Relaxed point defects in Cd2Ta2O7 (Fd-3m)

Each is one defect in a periodic cell, named by the atoms that it adds and removes. Nearby atoms may have rearranged, and its site needn't be the most stable one. Unless it was free, the lattice is the bulk crystal's, which may come from another functional.

One Cd vacancy (Cd15O56Ta16, charge -2), loosely relaxed in r2SCAN:
87
Lattice="0 10.3911 0 -10.3911 0 0 0 0 10.3911" pbc="T T T"
Ta -10.389 0 0.001
Cd -2.608 2.612 0.002
Ta -5.193 5.195 -0.001
Cd -7.78 7.786 0.001
Ta -2.59 7.799 0.019
O -6.502 3.891 0.643
O -1.289 9.099 0.728
O -7.12 1.291 1.291
O -3.904 1.311 1.314
O -0.731 1.288 1.295
O -9.103 3.271 1.289
O -3.904 4.477 1.3
O -9.077 6.486 1.314
O -5.915 6.49 1.297
O -1.841 6.49 1.29
O -3.899 8.549 1.289
O -9.1 9.661 1.294
O -1.291 3.899 1.838
O -6.489 9.104 1.837
Cd -2.605 0 2.606
Cd -5.221 2.594 2.59
Ta -0.017 2.594 2.589
Cd -7.791 5.171 2.592
Ta -2.606 5.194 2.608
Cd -10.388 7.785 2.605
Ta -5.198 7.785 2.605
Ta -7.797 10.377 2.59
O -3.855 6.536 3.196
O -9.103 1.288 3.272
O -6.721 3.668 3.668
O -6.502 0.643 3.891
O -1.288 1.844 3.902
O -9.75 3.888 3.891
O -3.209 3.856 3.856
O -1.304 5.911 3.906
O -6.536 7.181 3.852
O -8.546 9.103 3.901
O -4.48 9.088 3.903
O -1.311 9.078 3.903
O -3.902 1.299 4.482
O -9.093 6.49 4.479
Cd -0.001 0.005 5.19
Cd -7.798 2.594 5.168
Ta -2.605 2.609 5.193
Ta -10.389 5.197 5.196
Ta -7.782 7.786 5.193
Cd -2.59 7.797 5.224
Ta -5.192 10.39 5.195
O -1.303 3.905 5.913
O -6.485 9.087 5.91
O -9.079 1.311 6.486
O -5.913 1.297 6.49
O -1.845 1.292 6.493
O -3.86 3.205 6.533
O -9.092 4.479 6.49
O -7.185 6.529 6.53
O -0.642 6.504 6.502
O -9.097 8.546 6.493
O -3.887 9.747 6.503
O -3.667 6.722 6.722
O -1.284 9.106 7.123
O -6.54 3.849 7.194
Cd -7.777 0.003 7.781
Ta -2.589 0.02 7.8
Cd -10.386 2.615 7.781
Ta -5.193 2.606 7.782
Ta -7.781 5.2 7.782
Cd -2.589 5.225 7.798
Ta -10.371 7.801 7.8
Cd -5.161 7.803 7.797
O -3.902 1.287 8.555
O -9.101 6.49 8.554
O -1.291 0.73 9.103
O -6.491 1.84 9.104
O -8.551 3.901 9.103
O -4.478 3.902 9.09
O -1.31 3.905 9.076
O -6.485 5.914 9.088
O -1.286 7.119 9.103
O -9.659 9.1 9.103
O -6.483 9.079 9.075
O -3.27 9.102 9.102
O -9.1 1.291 9.666
O -3.887 6.501 9.748
Cd -5.194 0.005 10.386
Ta -7.798 2.595 10.37
Cd -10.388 5.198 10.387

One interstitial Cd atom (Cd17O56Ta16, charge +3, atomic moments summing to 0.9 μB), loosely relaxed in r2SCAN:
89
Lattice="0 10.3911 0 -10.3911 0 0 0 0 10.3911" pbc="T T T"
Ta -7.706 2.681 0.127
O -6.357 4.012 0.629
O -1.213 9.186 0.692
O -3.766 4.589 1.085
O -5.796 6.6 1.102
O -3.796 1.228 1.216
O -0.662 1.374 1.229
O -9.14 6.574 1.243
O -9.023 9.724 1.231
O -1.819 6.589 1.295
O -3.811 8.564 1.297
O -7.045 1.406 1.468
O -8.968 3.34 1.478
O -1.183 3.962 1.846
O -6.437 9.189 1.85
Ta -2.483 5.225 2.51
Ta -5.174 7.887 2.519
Cd -0.014 7.877 2.545
Cd -2.499 10.368 2.539
Ta -0.023 2.553 2.628
Cd -5.503 4.82 2.641
Ta -7.84 10.358 2.625
Cd -5.193 2.029 2.705
Cd -8.304 5.182 2.74
O -3.948 6.435 3.147
O -9.153 1.234 3.355
O -3.375 3.833 3.681
O -6.554 7.017 3.703
O -1.399 1.887 3.814
O -8.507 8.994 3.82
O -1.392 5.925 3.94
O -4.469 8.994 3.94
O -1.294 9.09 3.89
O -6.555 0.614 4.012
O -9.786 3.832 4.021
O -6.635 3.851 4.089
O -3.962 1.194 4.458
O -9.196 6.429 4.467
Ta -2.733 2.61 5.096
Ta -7.787 7.663 5.106
Cd -2.616 7.775 5.153
Cd -0.026 10.366 5.219
Cd -7.896 2.489 5.258
Ta -0.131 5.171 5.276
Ta -5.218 10.259 5.273
Cd -5.314 5.1 5.574
O -1.528 3.961 5.871
O -6.436 8.874 5.873
O -4.133 3.219 6.306
O -7.179 6.276 6.331
O -1.948 1.351 6.406
O -9.046 8.447 6.413
O -9.149 1.242 6.544
O -3.887 6.51 6.495
O -0.75 6.536 6.528
O -3.856 9.648 6.526
O -5.946 1.101 6.627
O -9.297 4.448 6.638
O -6.664 3.734 7.146
O -1.223 9.171 7.054
Ta -2.53 0.072 7.747
Ta -5.251 2.512 7.802
Cd -0.016 2.585 7.814
Ta -7.885 5.142 7.811
Cd -2.541 5.255 7.78
Ta -10.326 7.86 7.752
Cd -5.14 7.852 7.781
Cd -7.807 10.373 7.815
O -3.819 1.372 8.488
O -9.028 6.571 8.501
O -4.43 3.98 8.873
O -6.42 5.959 8.889
O -1.2 0.795 9.013
O -9.603 9.191 9.015
O -1.289 3.932 9.076
O -1.192 7.163 9.112
O -6.465 9.095 9.077
O -3.23 9.207 9.109
O -6.396 1.902 9.24
O -8.489 3.995 9.251
O -3.788 6.609 9.556
O -8.99 1.399 9.736
Ta -5.09 5.298 10.116
Ta -10.303 0.091 10.319
Cd -0.006 5.267 10.319
Cd -5.122 10.372 10.306
Cd -2.589 2.641 10.36
Cd -7.752 7.794 10.366
Ta -2.501 7.899 10.362

O in place of one Ta atom (Cd16O57Ta15, charge -7), loosely relaxed in r2SCAN:
88
Lattice="0 10.3911 0 -10.3911 0 0 0 0 10.3911" pbc="T T T"
Cd -5.186 0.057 0.037
Ta -7.921 2.457 0.096
Ta -2.519 7.86 0.052
O -6.622 4.012 0.673
O -1.279 8.878 0.947
O -9.273 3.626 1.139
O -1.996 6.299 1.149
O -9.131 6.476 1.241
O -5.974 6.608 1.246
O -6.677 1.326 1.309
O -3.844 1.277 1.288
O -4.029 4.474 1.255
O -1.062 1.334 1.413
O -8.96 1.374 1.39
O -3.862 8.471 1.388
O -8.769 9.272 1.406
O -1.355 3.835 1.925
O -6.305 9.265 2.069
Ta -10.322 2.394 2.409
Ta -7.894 0.111 2.475
Cd -7.898 5.124 2.505
Ta -2.623 5.106 2.531
Cd -10.274 7.941 2.496
Cd -2.458 10.327 2.459
Cd -5.18 2.56 2.573
Ta -5.219 7.816 2.61
O -3.945 6.425 3.292
O -9.214 1.195 3.658
O -3.444 3.804 3.811
O -9.755 3.866 3.8
O -1.388 5.86 3.846
O -1.301 1.947 3.898
O -6.568 3.865 3.856
O -6.541 7.015 3.863
O -8.424 9.123 3.913
O -1.297 9.06 3.936
O -6.564 0.695 3.996
O -4.492 8.948 4.09
O -9.145 6.462 4.39
O -3.966 1.237 4.483
Ta -2.611 2.545 5.123
Ta -0.024 5.138 5.116
Ta -7.847 7.786 5.135
Cd -7.854 2.504 5.159
Cd -5.258 5.162 5.153
Cd -2.579 7.716 5.162
Ta -5.243 10.353 5.245
Cd -0.022 10.382 5.205
O -1.392 3.905 5.849
O -6.556 9.028 5.969
O -9.243 8.413 6.328
O -1.969 1.212 6.367
O -3.937 3.307 6.44
O -9.138 4.406 6.405
O -7.168 6.439 6.436
O -0.766 6.468 6.392
O -9.122 1.245 6.498
O -3.939 6.475 6.469
O -5.957 1.257 6.582
O -3.995 9.726 6.629
O -6.553 3.857 6.993
O -1.352 9.077 7.112
Cd -2.608 5.17 7.731
Ta -5.223 2.608 7.814
Ta -7.855 5.127 7.774
Cd -5.123 7.834 7.827
Ta -0.009 7.812 7.81
Ta -2.506 0.068 7.889
Cd -10.295 2.485 7.948
Cd -7.866 10.331 7.868
O -9.298 6.277 8.372
O -3.881 1.385 8.487
O -4.54 4.096 8.95
O -9.388 8.873 8.924
O -1.294 0.953 8.951
O -6.608 5.98 9.035
O -1.387 7.096 9.029
O -8.446 3.876 9.076
O -1.322 3.927 9.052
O -6.385 9.123 9.115
O -6.341 2.058 9.237
O -3.245 9.217 9.22
O -8.806 1.37 9.288
O -4.03 6.624 9.702
Cd -2.423 2.446 10.385
Ta -5.278 5.243 10.361
Cd -0.038 5.208 10.358
Cd -7.847 7.852 10.35

O in place of one Ta atom (Cd16O57Ta15, charge -6, atomic moments summing to 0.9 μB), loosely relaxed in r2SCAN:
88
Lattice="0 10.3911 0 -10.3911 0 0 0 0 10.3911" pbc="T T T"
Cd -5.191 0.057 0.048
Ta -7.912 2.463 0.067
Ta -2.52 7.859 0.056
O -6.63 4 0.643
O -1.291 8.863 0.976
O -1.999 6.28 1.132
O -9.218 3.594 1.185
O -9.127 6.459 1.245
O -9.035 1.298 1.314
O -3.853 1.279 1.292
O -4.044 4.473 1.277
O -5.985 6.589 1.283
O -1.073 1.317 1.391
O -6.734 1.385 1.371
O -3.877 8.484 1.386
O -8.792 9.256 1.389
O -1.352 3.822 1.903
O -6.316 9.267 2.049
Ta -10.331 2.411 2.42
Ta -7.892 0.082 2.48
Cd -7.864 5.139 2.513
Ta -2.618 5.11 2.528
Cd -10.294 7.916 2.504
Cd -2.468 10.302 2.462
Cd -5.169 2.577 2.597
Ta -5.214 7.817 2.616
O -3.926 6.442 3.283
O -9.157 1.252 3.619
O -3.418 3.812 3.819
O -9.785 3.858 3.786
O -1.371 5.862 3.832
O -1.297 1.922 3.879
O -6.547 3.886 3.874
O -6.523 7.041 3.896
O -8.446 9.128 3.901
O -6.571 0.673 3.986
O -1.293 9.069 3.95
O -4.499 8.965 4.089
O -9.126 6.452 4.382
O -3.977 1.255 4.481
Ta -2.603 2.54 5.127
Ta -0.016 5.137 5.11
Ta -7.854 7.793 5.146
Cd -0.014 0.007 5.187
Cd -7.826 2.519 5.171
Cd -5.245 5.177 5.171
Cd -2.572 7.728 5.171
Ta -5.248 10.361 5.247
O -1.365 3.886 5.844
O -6.587 9.066 5.979
O -1.965 1.192 6.348
O -9.279 8.417 6.299
O -9.106 4.407 6.381
O -0.762 6.455 6.393
O -9.116 1.247 6.481
O -3.911 3.3 6.455
O -7.197 6.474 6.468
O -3.932 6.481 6.477
O -5.959 1.296 6.566
O -4.01 9.738 6.642
O -6.525 3.892 7.019
O -1.372 9.058 7.118
Cd -2.594 5.164 7.728
Ta -5.212 2.615 7.82
Ta -7.859 5.138 7.78
Ta -0.013 7.801 7.803
Cd -5.103 7.851 7.843
Cd -7.864 10.301 7.844
Ta -2.503 0.067 7.885
Cd -10.304 2.482 7.931
O -9.329 6.248 8.379
O -3.876 1.392 8.493
O -1.291 0.963 8.934
O -9.365 8.848 8.898
O -4.536 4.1 8.965
O -1.401 7.107 9.023
O -8.465 3.856 9.067
O -1.31 3.933 9.054
O -6.632 5.982 9.065
O -6.372 9.131 9.127
O -6.332 2.038 9.247
O -3.24 9.226 9.228
O -8.804 1.343 9.267
O -4.046 6.642 9.723
Cd -7.85 7.84 10.332
Cd -2.434 2.443 10.352
Ta -5.28 5.246 10.367
Cd -0.032 5.19 10.371

Ta in place of one O atom (Cd16O55Ta17, charge +6, atomic moments summing to 0.7 μB), loosely relaxed in r2SCAN:
88
Lattice="0 10.3911 0 -10.3911 0 0 0 0 10.3911" pbc="T T T"
Cd -0.191 5.28 0.029
Cd -4.619 0.099 0.149
Cd -2.545 2.774 0.077
Cd -7.759 7.091 0.095
O -6.395 3.809 0.695
O -1.361 9.243 0.669
O -3.94 8.558 1.137
O -9.034 10.024 1.142
O -0.727 1.516 1.185
O -5.862 6.493 1.212
O -8.789 2.982 1.448
O -3.804 4.556 1.359
O -1.866 6.63 1.358
O -3.696 1.516 1.485
O -9.198 6.344 1.479
O -6.651 9.406 1.507
O -1.153 4.055 1.925
Ta -5.154 7.82 2.478
Ta -10.337 2.658 2.629
Ta -2.503 5.283 2.645
Cd -2.573 0.072 2.697
Cd -5.126 2.736 2.66
Cd -7.812 5.166 2.742
Cd -0.046 7.709 2.717
Ta -7.938 10.25 2.804
O -3.846 6.688 3.228
O -9.292 1.128 3.314
O -4.689 9.323 3.627
O -6.622 0.826 3.787
O -1.379 1.994 3.842
O -6.486 7.197 3.784
O -8.561 8.901 3.852
O -1.35 9.092 3.896
O -9.652 3.881 3.951
O -6.456 3.956 3.963
O -3.314 4.079 3.956
O -1.257 5.962 4.003
O -4.002 1.452 4.487
O -9.02 6.421 4.572
Ta -5.231 0.062 5.09
Cd -0.167 0.058 5.144
Cd -7.851 2.66 5.108
Ta -2.623 2.668 5.142
Cd -5.083 5.273 5.113
Cd -2.566 7.791 5.196
Ta -10.37 5.198 5.291
Ta -7.668 7.626 5.265
O -6.463 9.095 5.827
O -1.34 3.944 5.949
O -9.337 1.469 6.266
O -3.853 9.711 6.266
O -6.006 1.383 6.426
O -6.958 6.259 6.447
O -2.056 1.37 6.471
O -4.094 3.405 6.478
O -8.982 4.412 6.536
O -3.827 6.524 6.465
O -8.964 8.504 6.479
O -0.532 6.503 6.622
O -1.204 9.143 7.096
Cd -7.901 0.148 7.179
Cd -0.162 2.637 7.71
Cd -2.57 5.223 7.747
Ta -2.642 10.314 7.651
Ta -5.114 2.535 7.766
Cd -5.15 7.638 7.837
Ta -10.251 7.886 7.81
Ta -7.809 5.127 7.885
O -6.901 3.271 8.197
O -4.106 1.104 8.474
O -8.885 6.596 8.468
O -3.314 9.003 8.946
O -1.386 0.799 8.966
O -6.314 5.785 8.994
O -1.355 3.949 9.051
O -4.413 3.724 9.17
O -1.092 7.219 9.184
O -6.655 8.667 9.202
O -9.473 9.248 9.156
O -8.814 4.243 9.399
O -9.018 1.345 9.616
O -3.737 6.39 9.655
Ta -7.681 10.002 10.001
O -6.573 1.208 10.139
Ta -7.823 2.841 10.213
Ta -0.248 0.186 10.341
Ta -2.552 7.78 10.333
Ta -5.055 5.104 10.384
